Relaxed structures: PtSSe on GeI2

In the stack, the two sheets are strained by up to about 3% to share a cell.

The stack (Ge3I6Pt4S4Se4), relaxed in r2SCAN+rVV10:
21
Lattice="7.2672 0 0 -3.6336 6.2936 0 0 0 23.7038" pbc="T T F"
I 2.42 0.003 6.99
I 6.054 2.095 6.99
I 2.426 4.197 6.99
Ge 0 0.001 8.743
Ge 3.634 2.098 8.745
Ge -0.001 4.195 8.751
I 1.204 2.106 10.512
I -2.411 4.193 10.503
I 1.206 6.289 10.515
Se 2.133 1.214 14.145
Se 5.763 1.224 14.141
Se 0.309 4.365 14.137
Se 3.936 4.367 14.151
Pt 0.311 0.171 15.479
Pt 3.946 0.169 15.477
Pt -1.507 3.318 15.478
Pt 2.125 3.315 15.479
S 0.308 2.268 16.687
S 3.943 2.267 16.687
S -1.505 5.416 16.687
S 2.128 5.413 16.687
